Relaxed point defects in KIn2Sc3Se2S4 (C2/m)

Each is one defect in a periodic cell, named by the atoms that it adds and removes. Nearby atoms may have rearranged, and its site needn't be the most stable one. Unless it was free, the lattice is the bulk crystal's, which may come from another functional.

One S vacancy (In8K4S15Sc12Se8, charge +2), loosely relaxed in r2SCAN+rVV10:
47
Lattice="-5.547 -5.7209 7.4729 -5.547 5.7209 7.4729 -7.6374 -5.7209 -7.3779" pbc="T T T"
Sc -8.841 -3.774 -3.661
S -10.894 -7.632 -2.264
S -10.98 -3.835 -2.234
S -7.778 -1.9 -2.203
Se -7.625 -5.706 -2.121
In -3.333 -2.036 -0.067
K -9.883 -5.721 0.036
In -9.926 -2 0.068
K -13.172 -0.005 0.104
In -13.176 -3.706 0.16
In -13.206 -7.78 0.338
In -6.594 -3.708 0.275
Se -2.27 -0.016 2.123
Se -8.808 -0.016 2.211
Se -12.09 -5.792 2.252
S -12.172 -9.513 2.429
S -8.767 -3.863 2.397
S -12.093 -1.899 2.374
S -5.525 -1.888 2.355
Sc -4.396 -3.716 3.716
Sc -4.389 -0.015 3.742
Sc -14.355 -5.722 3.775
Sc -10.984 -3.753 3.753
Sc -14.276 -1.963 3.757
Sc -7.698 -1.958 3.771
Sc -11.003 0.021 3.75
Sc -7.57 -5.523 3.936
Sc -7.601 1.749 3.867
Sc -11.28 -7.718 3.952
S -9.847 1.955 5.043
S -6.679 3.802 5.097
Se -9.873 -5.783 5.237
S -13.195 -3.841 5.168
S -6.554 -3.751 5.235
S -9.933 -1.898 5.173
Se -16.449 -5.647 5.447
Se -6.55 -0.052 5.39
In -12.111 -2.019 7.148
In -15.291 -3.587 7.207
K -12.092 -5.705 7.515
K -8.906 0.025 7.471
In -8.899 -3.713 7.63
Se -11.134 -0.028 9.688
S -7.824 -1.893 9.786
S -7.776 1.886 9.765
S -11.088 -3.84 9.855
Sc -10.009 -2 11.234

One Se vacancy (In8K4S16Sc12Se7, charge +2), loosely relaxed in r2SCAN+rVV10:
47
Lattice="-5.547 -5.7209 7.4729 -5.547 5.7209 7.4729 -7.6374 -5.7209 -7.3779" pbc="T T T"
Sc -8.778 -3.736 -3.703
S -7.671 -1.892 -2.296
S -10.922 -7.671 -2.218
S -10.926 -3.778 -2.216
Se -7.7 -5.707 -2.045
In -9.795 -1.986 -0.345
In -3.383 -1.997 0.036
K -9.914 -5.722 0.119
K -6.734 0.005 0.078
In -13.196 -7.735 0.225
In -13.179 -3.7 0.242
In -6.575 -3.699 0.151
K -13.095 0.008 0.162
Se -2.309 -0.009 2.134
Se -12.116 -5.731 2.246
S -12.12 -9.557 2.417
S -8.778 -7.628 2.419
S -8.778 -3.8 2.411
S -12.115 -1.87 2.411
S -5.603 -1.86 2.397
Sc -4.418 -3.752 3.693
Sc -10.977 -7.724 3.792
Sc -14.292 -5.718 3.756
Sc -7.742 -5.717 3.786
Sc -10.987 -3.712 3.778
Sc -14.313 -1.981 3.774
Sc -4.441 0.005 3.788
Sc -7.62 -2.141 3.934
Sc -11.214 0.002 3.885
Sc -7.623 2.154 3.937
S -9.873 -1.817 5.079
S -9.875 1.808 5.078
S -6.552 -3.891 5.233
S -13.22 -3.833 5.168
S -6.548 3.893 5.246
Se -16.491 -5.704 5.338
Se -6.631 0.008 5.298
Se -9.921 -5.705 5.376
In -15.32 -3.728 7.133
In -8.892 -3.718 7.515
K -8.872 -0.003 7.463
In -12.168 -2.018 7.643
Se -11.11 -0.012 9.642
S -7.788 -1.897 9.765
S -7.791 1.912 9.756
S -11.15 -3.843 9.869
Sc -9.954 -1.961 11.182

One Se vacancy (In8K4S16Sc12Se7, charge -2), loosely relaxed in r2SCAN+rVV10:
47
Lattice="-5.547 -5.7209 7.4729 -5.547 5.7209 7.4729 -7.6374 -5.7209 -7.3779" pbc="T T T"
Sc -8.785 -3.728 -3.714
S -10.975 -7.588 -2.357
S -10.979 -3.862 -2.367
S -7.681 -1.901 -2.338
Se -7.635 -5.71 -2.184
In -12.842 -7.804 -0.127
In -6.684 -3.656 -0.118
In -12.818 -3.601 -0.1
K -9.863 -5.708 0.017
In -3.335 -2.032 0.069
In -9.678 -1.687 1.067
Se -2.252 -0.009 2.058
Se -12.146 -5.722 2.216
S -5.635 -1.895 2.281
S -12.098 -9.554 2.387
S -8.875 -7.498 2.406
S -8.888 -3.935 2.406
S -12.103 -1.869 2.392
Sc -4.475 -0.005 3.631
Sc -4.423 -3.783 3.675
Sc -11.037 -7.671 3.808
Sc -14.35 -5.716 3.76
Sc -7.721 -5.717 3.848
Sc -11.053 -3.761 3.803
Sc -14.319 -1.989 3.768
Sc -7.758 -2.049 3.775
Sc -10.922 0.003 3.789
Sc -7.759 2.057 3.787
S -13.236 -3.826 5.136
S -6.606 -3.813 5.179
S -9.936 -1.901 5.21
Se -6.671 -0.001 5.202
S -9.943 1.897 5.214
S -6.599 3.822 5.18
Se -16.501 -5.707 5.287
Se -9.943 -5.707 5.436
In -12.285 -2.071 7.401
K -18.616 -5.707 7.527
K -12.406 -5.721 7.514
In -8.842 -3.68 7.52
K -8.801 0.005 7.476
In -15.201 -4.056 8.578
Se -11.153 -0.008 9.597
S -7.794 -1.899 9.729
S -7.801 1.915 9.73
S -11.19 -3.817 9.764
Sc -9.953 -1.931 11.158

One Se vacancy (In8K4S16Sc12Se7, charge -1, atomic moments summing to 0.6 μB), loosely relaxed in r2SCAN+rVV10:
47
Lattice="-5.547 -5.7209 7.4729 -5.547 5.7209 7.4729 -7.6374 -5.7209 -7.3779" pbc="T T T"
Sc -8.798 -3.722 -3.705
S -10.968 -7.599 -2.339
S -10.973 -3.846 -2.333
S -7.674 -1.903 -2.334
Se -7.652 -5.71 -2.169
In -12.93 -7.768 -0.129
In -12.945 -3.662 -0.111
In -6.651 -3.658 -0.098
K -9.872 -5.712 0.032
In -3.352 -2.026 0.076
In -9.668 -1.63 1.003
Se -2.247 -0.011 2.071
Se -12.134 -5.727 2.216
S -5.621 -1.881 2.295
S -12.085 -9.56 2.386
S -8.868 -7.542 2.404
S -8.877 -3.891 2.399
S -12.081 -1.87 2.377
Sc -4.423 -3.782 3.681
Sc -4.457 0.001 3.658
Sc -11.043 -7.667 3.808
Sc -14.334 -5.717 3.761
Sc -7.719 -5.716 3.825
Sc -11.055 -3.766 3.799
Sc -14.33 -1.997 3.774
Sc -7.725 -2.05 3.79
Sc -10.982 0.002 3.828
Sc -7.727 2.056 3.796
S -13.229 -3.824 5.138
S -6.605 -3.82 5.182
S -9.922 -1.893 5.178
Se -6.651 0.002 5.231
S -9.925 1.884 5.176
S -6.598 3.825 5.181
Se -16.493 -5.708 5.274
Se -9.93 -5.707 5.412
In -12.257 -2.066 7.418
K -18.624 -5.71 7.524
K -12.361 -5.715 7.506
In -8.861 -3.689 7.53
K -8.825 0.002 7.476
In -15.223 -4.068 8.48
Se -11.148 -0.011 9.601
S -7.794 -1.902 9.735
S -7.801 1.915 9.733
S -11.173 -3.827 9.774
Sc -9.952 -1.934 11.165

One Sc vacancy (In8K4S16Sc11Se8, charge -3), loosely relaxed in r2SCAN+rVV10:
47
Lattice="-5.547 -5.7209 7.4729 -5.547 5.7209 7.4729 -7.6374 -5.7209 -7.3779" pbc="T T T"
S -7.565 -1.825 -2.263
S -10.924 -7.64 -2.191
Se -7.589 -5.746 -2.102
S -11.139 -3.825 -2.064
In -6.496 -3.652 -0.356
In -9.683 -2.103 -0.359
K -0.055 -0.013 0.005
K -9.824 -5.735 0.061
In -3.412 -2.048 0.412
In -13.408 -7.824 0.52
Se -2.324 -0.075 2.134
S -11.92 -9.529 2.202
Se -12.16 -5.743 2.158
Se -8.78 -0.036 2.213
S -12.139 -1.909 2.344
S -8.799 -7.595 2.396
S -8.82 -3.832 2.371
S -5.532 -1.879 2.418
Sc -10.988 -3.752 3.725
Sc -11.045 -0.009 3.683
Sc -11.017 -7.689 3.757
Sc -14.31 -5.776 3.816
Sc -7.716 -5.695 3.775
Sc -4.464 -3.753 3.803
Sc -14.305 -1.966 3.812
Sc -7.713 -2.021 3.778
Sc -4.398 -0.014 3.849
Sc -7.722 1.97 3.767
S -13.16 -3.831 5.129
S -9.914 -1.885 5.121
S -9.942 1.857 5.103
S -6.618 -3.839 5.176
S -6.635 3.833 5.161
Se -9.881 -5.695 5.314
Se -6.656 -0.022 5.329
Se -16.453 -5.717 5.478
In -12.082 -2.032 7.09
In -5.579 2.021 7.199
K -12.088 -5.64 7.515
K -8.893 0.058 7.499
In -15.362 -3.692 7.822
In -8.908 -3.651 7.911
Se -11.098 0 9.704
S -7.858 -1.828 9.831
S -11.045 -3.851 9.907
S -7.833 1.894 9.872
Sc -9.959 -1.97 11.27

One In vacancy (In7K4S16Sc12Se8, charge -1), loosely relaxed in r2SCAN+rVV10:
47
Lattice="-5.547 -5.7209 7.4729 -5.547 5.7209 7.4729 -7.6374 -5.7209 -7.3779" pbc="T T T"
Sc -8.757 -3.721 -3.678
S -10.935 -7.621 -2.27
S -7.643 -1.895 -2.253
S -10.942 -3.844 -2.246
Se -7.641 -5.699 -2.083
In -6.567 -3.707 0.027
In -3.287 -2.019 -0.018
K -13.177 -11.35 0.086
K -9.962 -5.769 0.059
In -13.17 -3.783 0.11
In -9.923 -2.021 0.068
Se -2.25 -0.007 2.15
Se -12.159 -5.735 2.246
Se -8.846 -0.001 2.187
S -5.531 -1.885 2.343
S -12.122 -9.521 2.4
S -8.807 -7.604 2.389
S -8.826 -3.814 2.36
S -12.123 -1.87 2.395
Sc -4.435 -3.724 3.748
Sc -4.431 -0.004 3.747
Sc -10.998 -7.69 3.789
Sc -14.307 -5.727 3.812
Sc -7.708 -5.686 3.779
Sc -11.03 -3.747 3.766
Sc -14.314 -1.988 3.82
Sc -7.714 -1.969 3.781
Sc -11.016 0.023 3.779
Sc -7.704 1.961 3.785
S -13.204 -3.833 5.201
S -6.602 -3.801 5.163
S -9.91 -1.888 5.175
S -9.905 1.893 5.196
S -6.601 3.837 5.159
Se -6.575 0.004 5.322
Se -16.476 -5.702 5.41
Se -9.884 -5.698 5.369
K -12.136 -5.702 7.519
In -8.751 -3.654 7.518
In -12.158 -2.017 7.516
K -8.762 -0.043 7.498
In -15.516 -3.661 7.559
Se -11.084 -0.012 9.637
S -11.071 -3.804 9.825
S -7.785 -1.892 9.814
S -7.779 1.891 9.795
Sc -9.936 -1.981 11.226

One interstitial S atom (In8K4S17Sc12Se8, charge -2), loosely relaxed in r2SCAN+rVV10:
49
Lattice="-5.547 -5.7209 7.4729 -5.547 5.7209 7.4729 -7.6374 -5.7209 -7.3779" pbc="T T T"
S -6.5 -3.823 -4.829
Sc -8.718 -3.755 -3.558
S -10.986 -7.571 -2.213
S -10.967 -3.873 -2.249
S -7.664 -1.889 -2.175
Se -7.659 -5.707 -1.915
In -9.898 -2.009 -0.125
In -12.971 -8.095 0.008
In -12.9 -3.181 0.049
In -2.938 -2.089 -0.001
K -6.568 -0.025 0.079
K -10.142 -5.705 0.218
In -6.639 -3.701 0.209
Se -13.479 -5.614 0.724
Se -8.91 -0.017 2.162
Se -2.124 -0.02 2.205
S -5.437 -1.932 2.269
S -8.818 -7.627 2.393
S -8.821 -3.841 2.411
S -12.065 -1.916 2.675
S -11.613 -5.739 2.914
Sc -14.067 -5.703 3.556
Sc -4.401 -0.004 3.648
Sc -4.367 -3.74 3.743
Sc -7.671 -1.971 3.698
Sc -7.674 1.939 3.686
Sc -7.688 -5.732 3.776
Sc -14.272 -1.977 3.968
Sc -10.971 -0.012 3.957
Sc -10.913 -7.74 4.057
Sc -10.921 -3.726 4.05
Se -6.59 -0.011 5.047
S -6.547 3.797 5.047
S -6.565 -3.836 5.082
Se -16.37 -5.726 5.348
S -13.202 -3.855 5.325
S -9.75 -1.875 5.318
S -9.748 1.845 5.307
Se -9.647 -5.751 5.661
In -15.464 -3.707 7.498
In -8.569 -3.676 7.547
K -8.789 -0.003 7.53
K -18.566 -5.665 7.633
In -12.193 -2.016 7.625
Se -11.055 -0.01 9.648
S -10.984 -3.803 9.719
S -7.74 -1.97 9.897
S -7.772 1.997 9.942
Sc -9.89 -1.985 11.194

One interstitial S atom (In8K4S17Sc12Se8, charge -1, atomic moments summing to 0.7 μB), loosely relaxed in r2SCAN+rVV10:
49
Lattice="-5.547 -5.7209 7.4729 -5.547 5.7209 7.4729 -7.6374 -5.7209 -7.3779" pbc="T T T"
S -6.51 -3.836 -4.815
Sc -8.708 -3.74 -3.55
S -10.959 -3.861 -2.261
S -10.982 -7.577 -2.242
S -7.666 -1.901 -2.096
Se -7.664 -5.723 -1.934
In -12.803 -8.282 -0.082
In -9.845 -1.983 -0.051
In -12.768 -3.092 -0.033
In -2.995 -2.072 0.027
K -6.555 -0.01 0.104
K -10.02 -5.718 0.201
In -6.583 -3.72 0.162
K -13.074 0.031 0.201
Se -13.211 -5.678 0.353
Se -8.899 -0.007 2.201
Se -2.139 -0.002 2.223
S -5.469 -1.924 2.282
S -8.868 -7.607 2.417
S -8.864 -3.852 2.416
S -12.08 -1.897 2.684
S -11.927 -5.726 2.768
Sc -4.348 -3.732 3.703
Sc -7.702 -2 3.72
Sc -4.392 0 3.656
Sc -7.688 1.982 3.707
Sc -7.698 -5.725 3.764
Sc -14.212 -5.722 3.879
Sc -10.962 -7.703 4.008
Sc -10.955 -3.75 4.011
Sc -14.277 -1.995 3.952
Sc -10.983 -0.007 3.987
S -6.551 -3.848 5.061
Se -6.617 -0.005 5.092
S -6.562 3.822 5.066
S -9.788 -1.893 5.338
S -9.781 1.887 5.317
Se -16.448 -5.723 5.428
S -13.207 -3.831 5.385
Se -9.73 -5.735 5.562
In -15.425 -3.724 7.577
In -8.569 -3.653 7.571
In -12.14 -2.009 7.585
K -8.689 0.007 7.552
Se -11.044 -0.003 9.645
S -11 -3.802 9.735
S -7.7 -1.898 9.912
S -7.694 1.899 9.915
Sc -9.908 -1.988 11.182

One interstitial Se atom (In8K4S16Sc12Se9, charge -2), loosely relaxed in r2SCAN+rVV10:
49
Lattice="-5.547 -5.7209 7.4729 -5.547 5.7209 7.4729 -7.6374 -5.7209 -7.3779" pbc="T T T"
S -6.667 -3.827 -4.907
Sc -8.815 -3.783 -3.586
S -10.87 -7.606 -2.278
Se -7.69 -5.791 -2.159
S -7.737 -1.929 -2.157
S -10.956 -3.911 -2.11
In -3.267 -2.073 -0.172
K -0.024 0.005 0.009
K -9.778 -5.841 0.133
In -6.427 -3.908 0.104
In -9.897 -2.053 0.145
K -6.595 -0.218 0.101
Se -2.266 -0.016 2.123
Se -12.149 -5.794 2.214
Se -8.929 -0.146 2.205
S -12.103 -1.901 2.306
S -8.739 -3.868 2.366
S -5.496 -1.946 2.373
S -9.069 -7.315 2.713
Sc -7.764 2.076 3.375
Sc -11.001 -3.773 3.694
Sc -14.284 -2.033 3.717
Sc -14.286 -5.73 3.817
Sc -4.401 -3.745 3.805
Sc -7.683 -1.988 3.757
Sc -11.022 -0.03 3.781
Sc -4.4 -0.024 3.757
Sc -7.715 -5.667 3.95
Sc -11.098 -7.717 3.977
S -13.131 -3.856 4.988
S -9.88 -1.953 5.063
Se -6.629 0.058 5.208
S -9.859 1.828 5.163
S -6.639 3.754 5.178
S -6.58 -3.76 5.26
Se -16.409 -5.7 5.505
Se -9.899 -5.614 5.544
In -11.64 -1.49 7.315
In -5.528 1.917 7.345
In -15.957 -3.558 7.518
In -5.556 -2.072 7.475
K -8.705 -0.044 7.54
In -8.997 -3.617 7.651
Se -13.378 -3.249 8.023
S -7.824 1.849 9.799
S -10.871 -3.827 9.905
S -7.808 -1.919 9.916
Se -11.051 -0.02 9.924
Sc -9.927 -2.005 11.366

One interstitial Se atom (In8K4S16Sc12Se9, charge -1, atomic moments summing to 0.7 μB), loosely relaxed in r2SCAN+rVV10:
49
Lattice="-5.547 -5.7209 7.4729 -5.547 5.7209 7.4729 -7.6374 -5.7209 -7.3779" pbc="T T T"
S -6.642 -3.822 -4.893
Sc -8.786 -3.776 -3.544
S -10.872 -7.663 -2.262
S -10.946 -3.9 -2.12
S -7.75 -1.894 -2.141
Se -7.58 -5.806 -2.028
In -3.235 -2.06 -0.23
K -0.061 -0.034 -0.002
K -9.792 -5.867 0.141
K -6.593 -0.124 0.087
In -6.538 -3.727 0.174
In -9.932 -2.029 0.153
Se -12.163 -5.79 2.2
Se -8.899 -0.137 2.223
Se -2.224 -0.008 2.203
S -8.757 -3.833 2.361
S -12.096 -1.884 2.354
S -5.486 -1.914 2.36
S -9.098 -7.308 2.741
Sc -7.786 2.095 3.412
Sc -10.998 -3.772 3.708
Sc -4.391 -3.762 3.714
Sc -14.289 -5.724 3.806
Sc -14.258 -2.037 3.766
Sc -7.657 -1.97 3.764
Sc -10.992 -0.009 3.796
Sc -4.378 -0.033 3.792
Sc -7.72 -5.655 3.901
Sc -11.109 -7.707 4.003
S -13.118 -3.874 5.016
S -9.867 -1.931 5.098
S -6.624 3.769 5.122
S -6.533 -3.791 5.187
S -9.84 1.853 5.191
Se -6.589 0.031 5.273
Se -16.465 -5.716 5.425
Se -9.87 -5.585 5.543
In -11.619 -1.72 7.252
In -16.041 -3.65 7.449
In -5.511 1.945 7.406
In -5.632 -2.075 7.454
K -8.721 -0.019 7.53
In -8.928 -3.671 7.724
Se -13.504 -3.192 8.037
Se -11.102 -0.068 9.713
S -7.783 1.868 9.784
S -10.896 -3.878 9.886
S -7.783 -1.939 9.903
Sc -9.939 -2.036 11.308

One interstitial K atom (In8K5S16Sc12Se8, charge +1), loosely relaxed in r2SCAN+rVV10:
49
Lattice="-5.547 -5.7209 7.4729 -5.547 5.7209 7.4729 -7.6374 -5.7209 -7.3779" pbc="T T T"
Sc -8.77 -3.728 -3.714
S -10.907 -7.645 -2.327
Se -7.641 -5.709 -2.258
S -10.908 -3.812 -2.337
S -7.635 -1.93 -2.248
In -6.156 -3.397 -0.422
K -10.604 -5.722 -0.175
In -9.855 -2.1 0.114
In -3.292 -1.987 0.129
K -13.114 -0.001 0.102
K -6.634 -0.004 0.107
K -7.925 -5.709 0.646
Se -2.263 -0.018 2.056
Se -8.833 -0.01 2.18
S -12.111 -9.499 2.344
S -12.11 -1.932 2.35
Se -12.161 -5.731 2.352
S -5.531 -1.898 2.391
S -8.824 -7.615 2.547
S -8.83 -3.809 2.549
Sc -11.012 0 3.675
Sc -4.431 -0.002 3.711
Sc -10.986 -7.693 3.797
Sc -4.428 -3.766 3.786
Sc -10.995 -3.748 3.791
Sc -14.311 -1.993 3.771
Sc -7.664 -1.957 3.809
Sc -7.671 1.958 3.794
Sc -14.322 -5.723 3.868
Sc -7.685 -5.722 3.996
S -9.907 -1.84 5.132
S -9.903 1.827 5.117
S -13.192 -3.81 5.219
S -6.583 -3.791 5.271
S -6.585 3.781 5.273
Se -6.567 0.011 5.371
Se -16.412 -5.715 5.499
Se -9.909 -5.706 5.483
In -11.753 -2.321 7.033
K -8.917 0.002 7.513
In -8.829 -3.724 7.619
In -15.371 -3.62 7.601
In -5.722 -2.053 7.615
In -5.694 2.055 7.645
S -7.766 -1.848 9.804
Se -11.048 -0.01 9.824
S -7.766 1.858 9.797
S -11.077 -3.815 9.859
Sc -9.962 -1.956 11.271

One interstitial Sc atom (In8K4S16Sc13Se8, charge +3), loosely relaxed in r2SCAN+rVV10:
49
Lattice="-5.547 -5.7209 7.4729 -5.547 5.7209 7.4729 -7.6374 -5.7209 -7.3779" pbc="T T T"
K -7.642 -5.687 -7.335
Sc -8.796 -3.7 -3.7
S -10.856 -7.618 -2.158
Se -7.67 -5.676 -2.179
S -7.698 -1.905 -2.218
S -10.882 -3.865 -2.141
In -6.587 -3.664 -0.071
K -9.824 -5.75 0.129
In -13.185 -3.712 0.126
K -6.603 0.005 0.091
In -13.23 -7.724 0.226
In -9.87 -2.026 0.17
In -3.368 -2.022 0.192
Se -12.137 -5.771 2.231
Se -2.312 0.039 2.151
S -12.12 -1.887 2.344
Se -8.782 0.047 2.276
S -12.108 -9.491 2.37
S -8.746 -3.856 2.408
S -5.475 -1.887 2.433
S -8.863 -7.594 2.596
S -5.534 1.864 2.563
Sc -10.961 -3.783 3.64
Sc -14.337 -1.976 3.706
Sc -7.635 -1.974 3.746
Sc -11.02 0.045 3.678
Sc -14.338 -5.763 3.787
Sc -11.125 -7.69 3.899
Sc -4.368 -3.676 3.874
Sc -4.373 -0.066 3.884
Sc -7.75 -5.622 4.026
Sc -7.805 1.87 4.103
S -13.177 -3.85 5.089
S -9.889 -1.874 5.069
S -6.599 -3.776 5.26
S -10.021 1.866 5.259
S -6.611 3.821 5.301
Se -9.955 -5.663 5.41
Se -6.583 -0.059 5.431
Se -16.417 -5.668 5.516
In -12.006 -2.057 6.389
In -8.811 -3.69 7.438
K -8.907 -0.043 7.535
In -15.379 -3.708 7.56
Sc -12.238 -2.01 9.139
Se -11.044 0.041 9.848
S -7.83 1.872 9.805
S -7.859 -1.88 9.865
Sc -9.879 -1.976 11.508

One interstitial Sc atom (In8K4S16Sc13Se8, charge +2, atomic moments summing to 0.7 μB), loosely relaxed in r2SCAN+rVV10:
49
Lattice="-5.547 -5.7209 7.4729 -5.547 5.7209 7.4729 -7.6374 -5.7209 -7.3779" pbc="T T T"
Sc -8.782 -3.718 -3.688
S -10.856 -7.635 -2.167
Se -7.666 -5.702 -2.165
S -7.7 -1.903 -2.222
S -10.882 -3.862 -2.129
In -6.577 -3.686 -0.076
K -13.176 -11.397 0.134
K -9.819 -5.757 0.137
In -13.189 -3.715 0.118
K -6.618 0.011 0.089
In -13.221 -7.733 0.196
In -9.872 -2.02 0.167
In -3.363 -2.027 0.164
Se -12.155 -5.774 2.221
Se -2.299 0.022 2.154
S -12.11 -1.881 2.347
Se -8.798 0.043 2.264
S -12.101 -9.495 2.379
S -8.755 -3.835 2.41
S -5.481 -1.882 2.424
S -8.91 -7.555 2.608
S -5.479 1.844 2.554
Sc -10.976 -3.791 3.643
Sc -14.336 -1.977 3.706
Sc -11.015 0.05 3.699
Sc -14.323 -5.75 3.793
Sc -7.639 -1.951 3.762
Sc -11.089 -7.702 3.905
Sc -4.386 -3.697 3.854
Sc -4.385 -0.051 3.884
Sc -7.753 -5.617 4.006
Sc -7.799 1.921 4.032
S -13.178 -3.838 5.091
S -9.908 -1.891 5.087
S -6.611 -3.765 5.253
S -10.019 1.845 5.288
S -6.607 3.833 5.293
Se -9.951 -5.653 5.429
Se -6.59 -0.052 5.441
Se -16.408 -5.662 5.514
In -12.017 -2.059 6.43
In -8.808 -3.69 7.456
K -8.915 -0.054 7.54
In -15.36 -3.673 7.561
Sc -12.273 -2.064 9.154
Se -11.055 0.024 9.846
S -7.834 1.888 9.798
S -7.834 -1.881 9.871
Sc -9.876 -1.975 11.488

One interstitial In atom (In9K4S16Sc12Se8, charge +3), relaxed in r2SCAN+rVV10:
49
Lattice="-5.547 -5.7209 7.4729 -5.547 5.7209 7.4729 -7.6374 -5.7209 -7.3779" pbc="T T T"
K -7.636 -5.716 -7.323
Sc -8.814 -3.684 -3.702
S -10.865 -7.608 -2.154
S -10.895 -3.851 -2.158
S -7.704 -1.9 -2.225
Se -7.676 -5.636 -2.137
In -13.203 -7.723 0.15
K -9.838 -5.74 0.14
In -6.576 -3.633 0.094
In -9.873 -2.025 0.113
In -3.347 -2.023 0.129
K -6.591 0.009 0.1
In -13.177 -3.716 0.157
Se -12.141 -5.775 2.247
Se -2.297 0.023 2.172
Se -8.792 0.026 2.275
S -12.121 -9.505 2.398
S -8.744 -3.846 2.413
S -12.118 -1.891 2.397
S -5.481 -1.891 2.44
S -8.837 -7.598 2.547
S -5.533 1.853 2.534
Sc -10.953 -3.812 3.652
Sc -14.35 -1.978 3.714
Sc -11.004 0.064 3.704
Sc -14.357 -5.779 3.787
Sc -7.618 -1.977 3.771
Sc -11.114 -7.699 3.914
Sc -4.367 -3.682 3.901
Sc -4.371 -0.057 3.895
Sc -7.723 -5.659 3.973
Sc -7.77 1.915 4.019
S -13.191 -3.874 5.134
S -9.892 -1.885 5.137
S -6.6 -3.788 5.267
S -9.981 1.869 5.252
S -6.615 3.827 5.29
Se -9.937 -5.682 5.401
Se -6.588 -0.042 5.429
Se -16.43 -5.686 5.506
In -12.072 -2.022 6.263
In -8.771 -3.725 7.484
K -8.891 -0.021 7.536
In -15.478 -3.725 7.672
In -12.211 -2.022 8.881
S -7.871 -1.881 9.845
Se -11.049 0.075 9.818
S -7.828 1.878 9.822
Sc -9.931 -1.974 11.449

One interstitial In atom (In9K4S16Sc12Se8, charge +1), loosely relaxed in r2SCAN+rVV10:
49
Lattice="-5.547 -5.7209 7.4729 -5.547 5.7209 7.4729 -7.6374 -5.7209 -7.3779" pbc="T T T"
S -6.628 -3.83 -4.888
Sc -8.778 -3.768 -3.522
S -10.812 -7.593 -2.437
S -7.664 -1.887 -2.157
S -10.946 -3.848 -2.147
Se -7.543 -5.855 -2.01
In -11.104 -9.088 -0.395
In -3.257 -1.999 -0.003
K -9.835 -5.782 0.097
In -13.093 -3.781 0.128
In -6.573 -3.781 0.144
In -9.848 -1.957 0.064
K -6.449 -0.083 0.05
Se -12.135 -5.875 2.192
Se -8.769 0.078 2.228
Se -2.258 0.076 2.159
S -8.727 -3.841 2.335
S -12.021 -1.877 2.342
S -5.464 -1.889 2.304
S -5.573 1.889 2.503
S -8.85 -7.587 2.632
Sc -4.352 -3.773 3.585
Sc -10.912 -3.781 3.683
Sc -14.174 -2.003 3.714
Sc -7.585 -1.993 3.731
Sc -14.237 -5.707 3.843
Sc -7.638 -5.69 3.825
Sc -10.986 0.018 3.806
Sc -4.404 0.028 3.759
Sc -11.051 -7.719 3.95
Sc -7.693 1.95 3.99
S -9.803 -1.891 5.043
S -13.05 -3.836 5.072
S -6.469 -3.838 5.074
S -9.904 1.861 5.301
S -6.578 3.823 5.286
Se -16.446 -5.629 5.444
Se -9.8 -5.624 5.403
Se -6.508 -0.097 5.424
In -11.656 -2.153 7.154
K -8.809 -0.019 7.52
K -5.599 5.659 7.519
In -8.82 -3.567 7.614
In -5.989 -2.161 7.703
In -14.09 -3.372 8.1
Se -11.08 -0.108 9.639
S -7.688 1.866 9.73
S -7.802 -1.882 9.994
Sc -9.994 -1.989 11.328

One interstitial In atom (In9K4S16Sc12Se8, charge +2, atomic moments summing to 0.7 μB), relaxed in r2SCAN+rVV10:
49
Lattice="-5.547 -5.7209 7.4729 -5.547 5.7209 7.4729 -7.6374 -5.7209 -7.3779" pbc="T T T"
S -6.595 -3.847 -4.942
Sc -8.77 -3.749 -3.581
S -10.829 -7.573 -2.422
S -10.936 -3.824 -2.208
S -7.684 -1.893 -2.189
Se -7.588 -5.796 -2.05
In -11.012 -9.158 -0.487
In -3.256 -2.027 -0.002
K -6.472 -0.123 0.037
K -9.831 -5.736 0.097
In -13.085 -3.738 0.099
In -9.849 -1.993 0.059
In -6.586 -3.743 0.188
K -13.222 -0.09 0.153
In -13.403 -7.745 0.49
Se -12.096 -5.819 2.219
Se -2.24 0.032 2.18
S -5.497 -1.89 2.338
Se -8.758 0.032 2.257
S -8.735 -3.816 2.391
S -12.012 -1.886 2.371
S -8.847 -7.557 2.641
Sc -4.375 -3.768 3.595
Sc -10.916 -3.763 3.731
Sc -14.185 -2.016 3.71
Sc -4.422 0.05 3.74
Sc -14.237 -5.715 3.827
Sc -7.581 -2.012 3.81
Sc -10.99 0.016 3.811
Sc -7.622 -5.661 3.85
Sc -11.059 -7.739 3.951
Sc -7.67 1.951 3.992
S -13.079 -3.853 5.106
S -6.472 -3.831 5.158
S -9.853 -1.892 5.165
S -9.891 1.855 5.287
S -6.552 3.826 5.259
Se -16.463 -5.68 5.414
Se -9.823 -5.675 5.385
Se -6.506 -0.082 5.444
In -11.858 -2.021 7.01
K -8.81 -0.021 7.522
In -8.812 -3.723 7.579
In -14.097 -3.405 8.212
Se -11.087 -0.089 9.621
S -7.704 1.858 9.743
S -11.126 -3.835 9.891
S -7.76 -1.886 9.872
Sc -10.009 -2.016 11.246
